Relaxed surfaces of YRbTi2O6 (P4/mmm)

Miller indices refer to the conventional cell with roughly a = 3.7 Å, c = 10.7 Å. A slab's termination, or an adsorbate's site, needn't be the most stable one. Unless it was free, the lattice is the bulk crystal's, which may come from another functional.

A (001) slab (12 O, 2 Rb, 4 Ti and 2 Y atoms), relaxed in r2SCAN:
20
Lattice="5.2876 0 0 0 5.2876 0 0 0 26.5357" pbc="T T F"
Rb 0 0 8.528
O 2.644 0 9.497
O 0 2.644 9.497
Ti 2.644 0 11.166
Ti 0 2.644 11.166
O 1.317 1.317 11.861
O 3.97 1.317 11.861
O 1.317 3.97 11.861
O 3.97 3.97 11.861
Y 0 0 13.28
Y 2.644 2.644 13.256
O 1.326 1.326 14.675
O 3.961 1.326 14.675
O 1.326 3.961 14.675
O 3.961 3.961 14.675
Ti 2.644 0 15.37
Ti 0 2.644 15.37
O 2.644 0 17.039
O 0 2.644 17.039
Rb 2.644 2.644 18.007

A (001) slab (6 O, 1 Rb, 2 Ti and 1 Y atoms), relaxed in r2SCAN with the first 6 atoms held:
10
Lattice="3.7389 0 0 0 3.7389 0 0 0 24.9939" pbc="T T F"
Ti 1.869 1.869 11.164
O 1.869 0 11.861
O 0 1.869 11.861
Y 0 0 13.268
O 1.869 0 14.675
O 0 1.869 14.675
Rb 0 0 8.524
O 1.869 1.869 9.433
Ti 1.869 1.869 15.45
O 1.869 1.869 17.073
